Relaxed structures: P42/nmc ZrO2(101) on I41/a ZrGeO4(112)

2 cells of ZrO2(101) on 1 of ZrGeO4(112), with [10-1] along [11-1]; the film is strained by −0.4% and −4.3% in the plane and +4.0% along its normal. The learned potential PET-MAD placed the film on the substrate, for up to three pairs of terminations. DFT then relaxed up to 6 Å on each side of the interface, with the rest of the substrate held and the rest of the film rigid, and the same atoms of each slab alone.

The interface (14 Ge, 112 O and 42 Zr atoms), relaxed in r2SCAN+rVV10:
168
Lattice="6.3002 0 0 0 6.8852 0 0 0 53.76" pbc="T T F"
O 2.781 5.825 6.576
O 4.797 3.3 6.842
O 2.564 1.797 7.03
O 5.276 0.251 7.195
O 0.514 4.761 7.538
Ge 4.366 1.778 7.569
Zr 4.368 5.178 7.617
Zr 1.405 6.76 7.69
Ge 1.464 3.248 7.776
O 0.6 1.878 8.426
O 2.828 3.955 8.6
O 3.119 6.642 8.861
O 4.497 2.036 9.363
O 4.802 4.833 9.737
O 0.571 6.582 9.718
O 0.93 3.618 10.354
Zr 6.295 1.692 10.515
Ge 3.18 0.02 10.592
Zr 3.206 3.439 10.583
Ge 0.026 5.118 10.561
O 2.242 1.506 10.759
O 4.744 0.342 11.348
O 2.653 5.379 11.313
O 4.983 3.117 11.696
O 0.144 5.487 12.29
O 0.373 1.398 12.641
O 2.476 3.233 12.688
O 2.829 0.21 13.229
Zr 5.076 0 13.433
Ge 1.926 1.721 13.433
Ge 5.076 3.443 13.433
Zr 1.926 5.164 13.433
O 4.172 4.954 13.636
O 4.526 1.931 14.178
O 0.329 3.766 14.225
O 0.558 6.562 14.576
O 2.025 2.045 15.173
O 2.254 4.841 15.525
O 4.357 6.675 15.571
O 4.71 3.652 16.113
Ge 0.657 0 16.316
Zr 3.807 1.721 16.316
Zr 0.657 3.443 16.316
Ge 3.807 5.164 16.316
O 6.053 1.512 16.52
O 2.21 0.323 17.108
O 0.107 5.374 17.061
O 2.439 3.119 17.459
O 3.906 5.487 18.056
O 4.135 1.398 18.408
O 6.238 3.233 18.454
O 0.291 0.21 18.996
Zr 2.538 0 19.199
Ge 5.688 1.721 19.199
Ge 2.538 3.443 19.199
Zr 5.688 5.164 19.199
O 1.635 4.954 19.403
O 1.988 1.931 19.944
O 4.091 3.766 19.991
O 4.32 6.562 20.343
O 5.788 2.053 20.936
O 6.011 4.835 21.277
O 1.826 6.67 21.338
O 2.18 3.652 21.88
Ge 4.415 0.001 22.076
Zr 1.27 1.723 22.082
Zr 4.419 3.436 22.089
Ge 1.26 5.153 22.055
O 3.518 1.512 22.284
O 3.891 5.376 22.845
O 5.965 0.338 22.854
O 6.186 3.145 23.239
O 1.319 5.447 23.786
O 1.609 1.417 24.152
O 3.715 3.221 24.286
O 4.055 0.212 24.789
Zr 6.291 0.038 24.943
Zr 3.103 5.179 24.948
Ge 3.14 1.712 25.006
Ge 6.29 3.472 24.981
O 5.399 4.975 25.316
O 5.743 1.959 25.706
O 1.574 3.719 25.758
O 1.732 6.548 25.953
O 3.198 1.846 26.802
O 3.333 5.033 27.054
O 5.845 6.855 27.206
O 6.026 3.542 27.615
Zr 1.9 3.493 27.87
Zr 1.986 6.883 27.903
Zr 5.144 1.77 27.957
Zr 5.09 5.208 28.084
O 1.082 1.687 28.463
O 1.148 5.249 28.66
O 3.814 0.101 28.853
O 3.761 3.331 28.893
O 5.335 1.718 30.088
O 5.264 5.201 30.121
O 1.677 3.442 30.391
O 1.736 0.052 30.466
Zr 3.994 3.447 30.949
Zr 3.986 0.034 30.975
Zr 0.842 1.747 31.122
Zr 0.875 5.188 31.097
O 3.126 5.171 31.621
O 3.169 1.755 31.675
O 5.844 0.014 31.973
O 5.848 3.474 31.964
O 1.051 1.748 33.183
O 1.051 5.19 33.183
O 3.756 0.019 33.513
O 3.756 3.462 33.513
Zr 6.037 0.022 34.046
Zr 6.037 3.465 34.046
Zr 2.904 1.741 34.183
Zr 2.904 5.183 34.183
O 5.198 1.745 34.731
O 5.198 5.188 34.731
O 1.592 0.02 35.046
O 1.592 3.463 35.046
O 3.089 1.748 36.26
O 3.089 5.19 36.26
O 5.793 0.019 36.59
O 5.793 3.462 36.59
Zr 1.774 0.022 37.122
Zr 1.774 3.465 37.122
Zr 4.941 1.741 37.259
Zr 4.941 5.183 37.259
O 0.935 1.745 37.808
O 0.935 5.188 37.808
O 3.629 0.02 38.122
O 3.629 3.463 38.122
O 5.126 1.748 39.336
O 5.126 5.19 39.336
O 1.531 0.019 39.666
O 1.531 3.462 39.666
Zr 3.812 0.022 40.199
Zr 3.812 3.465 40.199
Zr 0.678 1.741 40.336
Zr 0.678 5.183 40.336
O 2.973 1.745 40.884
O 2.973 5.188 40.884
O 5.667 0.02 41.199
O 5.667 3.463 41.199
O 0.848 1.742 42.404
O 0.848 5.184 42.404
O 3.608 0.022 42.703
O 3.608 3.465 42.703
Zr 5.899 0.021 43.307
Zr 2.721 1.743 43.33
Zr 5.899 3.463 43.307
Zr 2.721 5.186 43.33
O 5.012 1.743 43.982
O 5.012 5.185 43.982
O 1.472 0.021 44.219
O 1.472 3.464 44.219
O 2.912 1.742 45.392
O 2.912 5.185 45.392
O 5.73 0.02 45.681
O 5.73 3.463 45.681
Zr 1.701 0.02 46.343
Zr 4.754 1.742 46.278
Zr 1.701 3.462 46.343
Zr 4.754 5.184 46.278
O 0.821 1.743 47.08
O 0.821 5.185 47.08
O 3.648 0.022 47.203
O 3.648 3.465 47.203

The strained slab of P42/nmc ZrO2(101) alone (56 O and 28 Zr atoms), relaxed in r2SCAN+rVV10:
84
Lattice="6.3002 0 0 0 6.8852 0 0 0 33.6" pbc="T T F"
O 3.046 1.746 6.791
O 3.047 5.187 6.791
O 5.873 0.023 6.904
O 5.87 3.466 6.902
Zr 4.994 1.745 7.645
Zr 4.994 5.187 7.645
Zr 1.933 0.022 7.705
Zr 1.938 3.464 7.702
O 0.955 1.745 8.305
O 0.955 5.185 8.305
O 3.793 0.023 8.581
O 3.793 3.466 8.583
O 5.22 1.744 9.77
O 5.22 5.188 9.77
O 1.7 0.023 9.999
O 1.701 3.465 10.001
Zr 3.975 0.022 10.648
Zr 3.974 3.465 10.649
Zr 0.802 1.745 10.684
Zr 0.802 5.187 10.684
O 3.092 1.743 11.296
O 3.092 5.186 11.295
O 5.858 0.025 11.578
O 5.858 3.467 11.578
O 1.037 1.749 12.791
O 1.037 5.191 12.791
O 3.741 0.02 13.121
O 3.741 3.463 13.121
Zr 6.023 0.024 13.653
Zr 6.023 3.466 13.653
Zr 2.889 1.742 13.791
Zr 2.889 5.184 13.791
O 5.184 1.747 14.339
O 5.184 5.189 14.339
O 1.577 0.021 14.653
O 1.577 3.464 14.653
O 3.074 1.749 15.867
O 3.074 5.191 15.867
O 5.779 0.02 16.198
O 5.779 3.463 16.198
Zr 1.76 0.024 16.73
Zr 1.76 3.466 16.73
Zr 4.926 1.742 16.867
Zr 4.926 5.184 16.867
O 0.921 1.747 17.416
O 0.921 5.189 17.416
O 3.615 0.021 17.73
O 3.615 3.464 17.73
O 5.112 1.749 18.944
O 5.112 5.191 18.944
O 1.516 0.02 19.274
O 1.516 3.463 19.274
Zr 3.797 0.024 19.806
Zr 3.797 3.466 19.806
Zr 0.664 1.742 19.944
Zr 0.664 5.184 19.944
O 2.958 1.747 20.492
O 2.958 5.189 20.492
O 5.652 0.021 20.806
O 5.652 3.464 20.806
O 0.833 1.743 22.011
O 0.833 5.185 22.011
O 3.593 0.023 22.311
O 3.593 3.466 22.311
Zr 5.884 0.022 22.915
Zr 2.706 1.744 22.938
Zr 5.884 3.464 22.915
Zr 2.706 5.187 22.938
O 4.998 1.744 23.59
O 4.998 5.187 23.59
O 1.458 0.022 23.826
O 1.458 3.465 23.826
O 2.897 1.743 25
O 2.897 5.186 25
O 5.715 0.021 25.289
O 5.715 3.464 25.289
Zr 4.739 1.743 25.886
Zr 4.739 5.185 25.886
Zr 1.686 0.021 25.95
Zr 1.686 3.464 25.95
O 0.806 1.744 26.688
O 0.806 5.186 26.688
O 3.633 0.023 26.81
O 3.633 3.466 26.81
